Relaxed structures: amorphous Zn60W20Sn11In9 oxide

A learned potential made each cell by melting and quenching, and DFT then relaxed it at 0 K.

A cell of the glass, with its volume free (In4O62Sn4W8Zn24), relaxed in r2SCAN+rVV10:
102
Lattice="10.9154 0 0 0 10.9154 0 0 0 10.9154" pbc="T T T"
O 10.663 0.139 0.048
O 5.142 1.779 0.062
Zn 3.861 8.541 0.094
W 1.123 1.295 0.186
O 2.263 2.913 0.229
In 4.136 3.638 0.548
O 6.066 4.382 0.592
O 7.491 10.16 0.582
Zn 7.01 8.365 0.664
O 10.819 2.604 0.935
O 7.587 6.563 0.967
O 2.184 8.93 0.989
Zn 9.383 9.867 0.952
In 5.655 0.036 1.218
O 8.131 2.24 1.438
Sn 9.582 6.505 1.432
O 5.209 7.899 1.442
O 0.669 6.508 1.53
O 1.904 0.597 1.622
Zn 5.778 6.008 1.682
O 3.685 5.375 1.926
O 9.084 8.234 2.41
Zn 10.669 3.51 2.648
O 4.021 10.359 2.601
O 4.356 2.767 2.652
Zn 2.101 6.382 2.694
W 1.983 9.727 2.673
O 9.361 4.957 2.764
O 0.255 9.52 2.921
O 8.874 10.705 2.876
W 8.15 1.501 3.039
O 6.463 0.727 3.052
Zn 4.67 8.548 3.119
O 2.6 8.209 3.491
O 1.539 3.433 3.639
O 9.871 2.024 3.733
Sn 4.239 4.462 3.66
O 5.95 5.508 3.699
In 3.751 1.202 3.83
Zn 7.819 4.66 3.905
O 1.955 0.157 4.13
W 9.321 9.112 4.099
O 7.406 2.757 4.292
O 2.728 5.652 4.502
O 7.692 8.743 4.676
Zn 0.251 0.921 4.808
O 10.235 7.695 4.849
O 4.923 8.187 4.928
Zn 6.554 7.122 5.108
O 9.921 10.423 5.211
O 3.651 3.409 5.323
O 0.174 5.145 5.347
W 1.598 4.066 5.358
O 4.8 0.678 5.463
O 7.905 5.822 5.517
Zn 6.144 1.988 5.577
Zn 3.529 7.033 5.653
Zn 5.357 9.832 5.967
O 0.851 2.461 6.083
Sn 9.667 6.341 6.207
O 7.153 10.821 6.234
O 2.118 8.011 6.564
O 6.083 3.397 6.897
O 6.26 8.137 7.017
O 8.773 2.035 7.121
O 2.219 4.537 7.081
O 4.461 6.053 7.185
O 1.155 10.76 7.154
Zn 10.392 3.035 7.448
Sn 4.229 3.911 7.428
O 9.558 4.758 7.548
W 7.928 0.539 7.69
Zn 7.701 3.982 7.735
W 2.193 9.4 7.68
O 3.92 9.943 7.673
O 9.905 7.405 7.845
Zn 1.732 1.592 7.922
O 3.606 2.048 7.871
W 5.931 7.192 8.485
O 9.013 10.289 8.456
O 6.783 5.605 8.626
Zn 2.976 6.232 8.632
O 6.543 0.904 8.736
Zn 10.372 5.933 9.049
O 0.438 2.699 9.101
In 4.39 0.71 9.238
Zn 9.088 8.539 9.181
O 1.775 8.716 9.257
O 3.764 4.444 9.366
O 4.395 7.397 9.474
O 7.098 8.094 9.517
O 8.071 3.271 9.577
O 1.33 6.014 9.564
O 2.171 0.619 9.708
Zn 1.731 4.118 9.732
Zn 9.76 3.272 10.449
Zn 7.566 5.15 10.464
O 4.773 10.075 10.482
O 9.584 5.254 10.667
Zn 6.849 2.575 10.826
Zn 0.981 7.668 10.816
O 9.956 8.107 10.838

A cell of the glass, with its volume free (In4O62Sn4W8Zn24), relaxed in r2SCAN+rVV10:
102
Lattice="10.884 0 0 0 10.884 0 0 0 10.884" pbc="T T T"
Zn 8.264 4.869 0.044
O 4.552 2.924 0.276
W 0.274 3.658 0.287
O 1.752 4.615 0.26
O 8.379 6.81 0.269
Zn 8.061 10.28 0.536
Zn 5.549 1.217 0.576
Zn 0.206 0.506 0.723
Zn 10.149 7.422 0.832
O 7.409 1.189 1.039
Sn 2.295 9.169 1.034
O 6.501 4.892 1.147
Zn 6.718 7.192 1.146
O 1.271 7.465 1.132
O 6.293 9.297 1.063
O 0.841 2.226 1.195
O 9.649 4.015 1.301
W 4.896 4.201 1.448
O 3.764 5.606 1.481
O 9.376 9.213 1.798
O 0.908 10.187 2.178
O 10.347 6.17 2.438
O 4.824 0.669 2.458
O 3.357 8.854 2.647
Zn 8.059 1.891 2.684
O 5.563 7.278 2.702
Zn 5.172 9.488 2.661
O 4.941 3.295 3.006
Zn 3.69 6.929 3.044
O 9.813 0.852 3.062
Zn 1.053 7.014 3.132
O 7.986 6.547 3.28
W 10.213 9.947 3.276
O 8.06 3.831 3.409
W 9.569 4.889 3.483
O 2.4 1.988 3.746
O 10.844 3.699 3.739
W 4.058 1.442 3.957
O 2.382 6.152 4.145
O 0.19 8.442 4.196
Zn 0.495 1.881 4.268
W 6.607 6.957 4.3
O 8.782 9.493 4.44
O 7.491 1.502 4.531
O 5.836 8.896 4.569
O 5.826 5.43 4.695
Zn 6.468 3.519 4.775
O 3.865 10.79 4.839
Zn 7.235 10.529 4.864
O 0.398 10.83 4.92
O 9.605 5.728 5.104
O 4.922 2.32 5.324
O 7.457 7.366 5.867
In 9.523 7.935 5.925
O 3.127 8.304 5.903
Zn 8.617 2.188 6.018
In 1.425 9.384 6.002
O 10.633 2.266 6.123
In 2.385 6.238 6.22
Sn 4.74 9.35 6.321
O 7.606 3.764 6.393
O 6.332 10.601 6.605
Zn 10.357 0.447 6.769
O 0.601 7.491 6.792
Zn 8.61 5.289 6.89
O 4.433 6.219 6.901
Zn 5.233 1.316 7.044
O 2.429 4.312 6.95
O 9.5 9.631 7.214
O 3.828 10.809 7.41
In 0.811 3.222 7.616
O 10.573 4.998 7.6
O 8.624 1.279 7.784
O 1.122 10.549 7.842
O 9.073 6.933 7.894
Zn 7.801 10.419 7.897
O 5.142 8.363 8.108
Zn 6.939 3.445 8.246
O 6.769 5.537 8.189
O 5.255 2.653 8.297
Zn 3.679 3.672 8.303
W 5.252 6.385 8.483
W 0.015 6.488 8.705
O 2.342 2.256 8.753
O 1.806 6.533 8.868
Sn 2.745 0.366 8.998
Zn 10.55 9.868 9.026
Zn 8.143 7.714 9.419
O 4.18 5.308 9.473
O 7.344 9.535 9.538
O 10.734 2.884 9.58
Zn 8.893 1.812 9.69
O 10.439 8.077 9.698
O 7.954 3.425 9.806
O 5.987 7.206 10.108
Sn 5.36 9.155 10.104
O 4.516 0.105 10.156
O 10.473 5.503 10.164
O 9.674 0.148 10.372
O 1.691 10.516 10.544
O 3.556 8.285 10.606
Zn 2.671 6.359 10.714

A cell of the glass, with its volume free (In2O60Sn5W8Zn23), relaxed in r2SCAN+rVV10:
98
Lattice="11.0732 0 0 0 11.0732 0 0 0 11.0732" pbc="T T T"
O 1.985 0.452 0.214
Zn 3.043 9.648 0.156
Zn 3.739 6.48 0.294
O 0.007 4.609 0.37
O 1.041 9.055 0.457
Zn 5.816 2.373 0.632
O 4.332 8.185 0.822
O 3.955 1.938 0.902
Zn 3.127 3.672 0.873
O 7.612 6.65 0.86
Zn 7.193 10.314 0.893
O 7.283 1.191 1.023
W 10.821 2.965 1.132
W 9.07 7.527 1.119
O 8.69 9.214 1.525
O 10.491 0.855 1.75
O 3.508 5.233 1.767
Zn 1.568 6.024 1.883
O 1.401 2.704 1.963
O 9.33 3.211 2.028
O 3.467 10.137 2.023
Sn 2.667 0.913 2.102
O 6.014 3.421 2.324
Zn 1.477 9.19 2.409
O 10.022 6.812 2.538
O 6.121 9.76 2.469
W 4.752 8.651 2.595
Zn 7.619 2.325 2.736
O 2.339 7.582 2.681
Zn 5.397 5.178 2.756
O 5.512 7.053 2.914
O 0.515 5.048 3.24
O 1.238 10.906 3.158
W 10.441 0.521 3.605
O 8.667 0.905 3.683
O 3.417 1.581 3.79
Zn 4.904 2.727 3.947
O 8.705 4.675 4.112
W 9.992 5.843 4.285
O 4.074 8.86 4.351
O 10.242 9.998 4.427
O 0.16 1.807 4.56
O 6.585 2.052 4.642
Zn 2.591 7.588 4.579
In 1.553 4.046 4.697
O 5.427 4.561 4.712
Zn 7.057 0.31 4.891
O 9.119 7.168 5.034
Zn 7.139 3.848 5.245
Zn 2.214 1.034 5.264
O 6.968 9.624 5.284
O 2.688 5.791 5.429
O 0.831 7.716 5.437
O 10.979 5.163 5.741
Zn 8.607 8.894 5.723
O 2.494 2.812 5.901
Zn 5.334 8.891 5.905
Zn 4.567 5.587 6.056
Zn 0.22 9.453 6.064
O 1.841 10.483 6.147
O 8.401 3.621 6.628
Sn 1.281 6.431 6.897
O 4.991 7.266 6.859
O 9.766 9.194 7.159
O 4.657 10.229 7.309
O 9.79 1.273 7.567
Zn 2.965 3.139 7.717
O 4.806 4.137 7.653
W 9.237 2.892 8.008
O 2.14 4.945 7.953
O 2.194 8.016 8.045
Sn 2.524 10.361 7.987
O 7.198 11.014 8.017
O 2.655 1.261 8.313
Zn 9.166 10.522 8.307
Zn 4.112 7.817 8.45
O 10.661 3.841 8.567
O 7.228 5.399 8.616
O 0.093 6.494 8.585
W 5.685 10.692 8.895
O 0.773 9.965 9.05
W 5.639 4.928 9.074
O 8.043 2.684 9.316
O 3.782 9.657 9.473
O 5.189 1.169 9.582
Sn 1.011 4.863 9.62
O 4.662 6.383 9.653
Sn 0.754 8.018 9.75
Zn 3.116 1.605 10.133
O 2.357 3.49 10.193
O 9.205 10.739 10.209
O 6.327 9.748 10.28
O 5.641 3.852 10.476
Zn 8.492 1.383 10.645
O 10.515 2.092 10.664
O 10 7.572 10.656
O 1.783 6.47 10.764
In 0.047 10.91 10.899

A cell of the glass, with its volume free (In4O62Sn4W8Zn24), relaxed in r2SCAN+rVV10:
102
Lattice="10.9429 0 0 0 10.9429 0 0 0 10.9429" pbc="T T T"
O 0.865 3.948 0.062
O 3.705 5.248 0.09
W 7.399 5.455 0.429
Zn 2.021 0.497 0.537
Zn 1.631 5.581 0.586
O 2.279 7.403 0.577
O 6.687 9.384 0.585
O 10.81 1.045 0.714
O 4.6 1.977 0.662
In 10.03 3.073 0.742
O 7.65 1.823 0.904
O 6.24 4.112 0.997
Zn 7.758 10.828 1.205
O 8.78 4.541 1.567
O 4.326 8.655 1.556
O 7.154 6.668 1.687
O 1.77 9.873 1.804
Zn 4.498 4.69 1.901
O 2.303 1.661 2.106
Zn 6.183 8.319 2.111
W 2.615 8.394 2.193
O 2.018 4.715 2.467
Zn 4.258 1.377 2.683
O 10.816 3.002 2.802
O 5.614 0.009 2.912
O 1.415 7.245 3.039
O 8.526 10.918 3.002
W 1.631 3.051 3.062
O 4.266 6.281 3.053
O 4.175 3.261 3.195
Zn 8.443 4.463 3.471
O 9.832 8.437 3.513
O 0.33 0.168 3.95
Zn 6.988 0.894 3.911
Zn 2.563 5.933 4.044
O 6.098 8.411 4.025
O 3.202 8.858 3.979
O 7.494 2.704 4.128
W 9.784 10.127 4.064
O 6.714 5.191 4.242
Zn 5.642 3.537 4.422
O 3.515 0.512 4.514
Zn 10.899 7.138 4.476
Sn 4.868 9.926 4.631
Sn 5.436 6.644 4.7
O 1.736 3.094 4.846
O 9.604 5.455 4.828
Zn 1.891 10.392 4.893
O 6.255 0.103 5.632
O 1.247 6.14 5.606
O 0.813 8.845 5.609
O 9.24 10.21 5.737
O 3.756 6.156 5.752
Zn 8.189 2.48 5.854
Zn 8.015 5.784 5.908
Zn 3.578 1.684 6.047
O 4.669 3.254 6.131
In 0.16 4.488 6.17
O 6.511 6.848 6.41
O 4.298 8.962 6.412
O 10.006 2.759 6.493
In 2.474 7.774 6.551
O 1.958 0.635 6.678
Zn 3.231 4.527 6.78
Zn 0.324 1.493 6.933
O 7.617 4.187 6.913
Zn 10.699 9.397 7.15
O 7.695 1.636 7.525
O 1.666 3.692 7.534
Zn 5.708 8.137 7.533
Zn 5.894 3.73 7.563
Sn 6.346 0.261 7.666
O 4.402 0.797 7.745
O 10.033 5.174 7.946
O 9.788 7.892 8.036
O 10.445 0.132 8.126
O 1.836 9.105 8.12
O 6.964 9.425 8.191
O 4.574 4.978 8.257
In 8.739 3.34 8.433
Sn 2.719 10.896 8.464
O 2.663 6.616 8.697
W 9.735 6.525 9.185
Zn 1.225 3.202 9.315
O 6.491 3.247 9.406
O 4.83 7.938 9.398
O 1.529 1.216 9.561
W 4.222 6.177 9.555
O 9.951 2.285 9.671
O 6.143 0.63 9.836
Zn 1.704 8.246 9.871
Zn 7.671 8.965 9.894
W 10.437 0.251 10.008
O 8.729 4.895 10.018
O 6.128 5.916 10.13
O 0.273 6.668 10.111
O 8.416 7.233 10.32
O 0.416 9.709 10.327
O 3.267 10.325 10.305
O 8.781 10.57 10.381
W 6.178 2.152 10.818
Zn 4.905 9.556 10.779

A cell of the glass, with its volume free (In4O60Sn5W7Zn23), relaxed in r2SCAN+rVV10:
99
Lattice="10.7304 0 0 0 10.7304 0 0 0 10.7304" pbc="T T T"
O 1.82 5.478 0.041
Zn 7.102 7.592 0.059
O 2.672 9.643 0.196
O 4.161 4.12 0.544
O 7.823 0.682 0.68
O 7.159 3.635 0.874
O 5.568 9.058 0.872
O 0.352 3.154 0.989
W 3.953 8.39 1.042
Zn 2.183 0.449 1.166
Sn 5.861 5.242 1.16
Zn 9.164 3.668 1.311
Sn 2.217 3.902 1.258
O 10.034 5.611 1.256
O 9.778 9.466 1.251
In 4.957 2.41 1.756
O 4.443 6.722 1.801
O 7.244 6.676 1.827
O 2.85 2.037 2.076
Zn 7.332 0.326 2.495
O 1.019 0.065 2.705
Zn 9.068 6.5 2.748
O 3.291 8.946 2.657
O 5.294 4.324 2.912
O 2.272 4.924 2.938
W 10.395 9.589 2.938
O 8.961 2.683 2.964
O 0.15 7.814 3.001
O 5.977 1.614 3.345
Zn 6.42 7.77 3.257
Zn 3.938 5.664 3.56
O 6.393 9.677 3.643
O 8.921 10.389 3.643
Zn 0.99 6.057 3.792
Zn 1.925 1.652 3.956
O 10.029 5.193 4.047
Zn 6.187 3.381 4.348
O 8.221 7.487 4.271
O 5.068 7.092 4.449
Zn 5.13 0.174 4.467
In 2.335 9.066 4.488
W 9.241 3.145 4.667
O 3.137 0.299 4.817
O 0.306 2.488 4.797
O 7.765 4.383 4.769
Zn 7.851 9.333 4.947
O 0.366 9.622 4.941
O 3.064 2.911 5.007
O 2.217 7.013 5.018
O 8.337 1.9 5.584
O 4.152 5.276 5.73
In 8.852 6.062 5.655
O 3.911 8.9 5.988
O 5.49 3.146 6.156
W 4.329 7.121 6.17
O 5.726 0.362 6.388
O 9.731 4.151 6.447
W 3.685 3.597 6.511
Zn 0.674 3.157 6.624
Zn 1.322 6.343 6.763
O 7.842 9.035 6.81
Zn 0.223 9.406 6.838
O 2.003 4.477 6.941
O 10.354 7.329 6.852
In 3.55 0.155 6.97
Zn 6.91 2.034 6.979
O 5.664 7.199 7.306
O 8.01 6.067 7.614
O 3.02 6.888 7.617
O 3.4 2.108 7.658
O 1.895 9.789 7.816
Sn 6.439 9.943 7.956
O 0.391 2.036 8.146
Zn 8.893 4.283 8.195
Sn 8.846 7.862 8.213
O 4.371 4.447 8.35
Zn 6.235 5.285 8.37
O 7.168 3.471 8.521
O 7.424 0.844 8.555
O 4.589 9.92 8.586
Zn 3.235 8.556 8.682
O 9.943 9.545 8.674
O 10.571 4.785 9.132
Zn 3.39 5.698 9.445
O 7.434 8.877 9.419
Zn 4.052 2.808 9.468
Zn 0.992 9.545 9.631
O 0.849 7.579 9.745
W 0.362 2.245 9.917
O 9.077 6.92 10.008
Sn 7.216 2.138 10.125
O 9.272 2.652 10.102
O 2.148 2.802 10.1
O 6.078 6.077 10.119
O 3.653 7.445 10.197
Zn 8.822 10.174 10.3
W 0.038 6.1 10.363
O 0.52 0.564 10.522
O 5.26 1.739 10.517

A cell of the glass, with its volume free (In4O62Sn4W8Zn24), relaxed in r2SCAN+rVV10:
102
Lattice="10.9778 0 0 0 10.9778 0 0 0 10.9778" pbc="T T T"
O 5.373 6.1 0.045
O 3.127 4.47 0.113
O 5.214 8.786 0.137
O 5.287 0.78 0.239
Zn 6.544 10.273 0.213
O 9.137 4.303 0.446
Zn 0.313 7.852 0.353
O 2.763 1.782 0.491
W 7.58 3.458 0.585
Zn 0.152 4.75 0.906
O 2.962 10.297 1.056
W 4.799 7.324 1.206
O 3.028 7.65 1.229
Zn 4.524 4.169 1.367
Zn 9.809 10.293 1.447
W 3.98 0.836 1.505
O 7.793 1.931 1.462
O 6.527 4.428 1.6
O 7.819 9.9 1.657
O 0.564 6.214 2.134
O 0.185 8.894 2.094
O 0.06 2.984 2.175
O 4.628 2.526 2.342
Zn 2.103 9.226 2.357
O 4.143 5.736 2.561
O 5.117 10.734 2.647
O 5.816 7.744 2.663
In 7.111 0.464 2.951
O 9.539 0.561 2.983
Zn 2.256 5.754 2.985
O 2.786 1.025 3.129
Zn 7.627 8.535 3.062
W 10.422 2.036 3.529
O 8.824 7.161 3.577
Sn 10.856 7.448 3.621
In 3.341 2.882 4.002
O 2.963 9.21 4.045
Zn 5.015 9.257 4.105
O 1.792 4.206 4.178
Zn 5.197 5.7 4.177
O 7.09 5.064 4.358
O 9.279 3.003 4.547
O 6.972 9.713 4.46
O 0.663 1.354 4.616
O 1.633 6.794 4.635
O 6.813 1.467 4.651
O 10.322 5.746 4.82
In 2.63 0.125 4.962
O 4.794 3.975 5.113
O 0.011 8.863 5.078
Zn 6.533 3.192 5.173
W 8.453 5.948 5.158
O 4.858 7.153 5.405
Zn 1.906 8.464 5.611
Sn 1.029 5.127 5.836
O 4.503 10.392 5.812
Zn 7.377 0.045 5.859
O 3.096 2.005 5.951
O 7.839 7.249 6.152
Zn 10.524 10.353 6.193
O 9.155 0.729 6.374
O 8.754 4.76 6.524
O 0.278 3.342 6.603
O 3.02 5.408 6.588
Sn 9.27 2.72 6.675
O 1.477 10.71 6.651
Zn 4.046 3.478 6.84
Zn 1.431 1.812 6.965
O 3.26 8.42 7.008
O 7.162 2.789 7.126
W 4.209 6.708 7.084
W 4.826 9.841 7.501
O 0.487 5.971 7.594
O 6.259 10.959 7.627
O 5.564 5.594 7.697
O 5.618 8.223 7.837
Zn 7.461 7.265 8.136
Zn 7.111 4.403 8.255
O 10.491 10.216 8.272
O 8.192 8.961 8.448
Zn 7.031 1.551 8.719
O 9.412 2.916 8.678
O 3.852 3.468 8.694
Zn 1.491 10.413 8.676
O 3.774 10.406 8.831
O 1.447 1.459 8.894
O 3.453 6.772 8.878
In 10.142 5.005 9.038
O 8.189 5.769 9.013
Zn 1.503 6.981 8.963
W 9.217 9.958 9.53
Zn 4.262 5.188 9.644
O 1.54 8.791 9.806
O 7.771 0.162 9.862
Zn 10.602 1.874 9.874
O 6.761 3.164 9.941
Sn 2.384 2.956 9.967
O 0.509 3.593 10.274
O 0.278 6.224 10.349
Zn 3.3 9.193 10.447
O 10.246 0.238 10.745
O 9.541 8.696 10.764
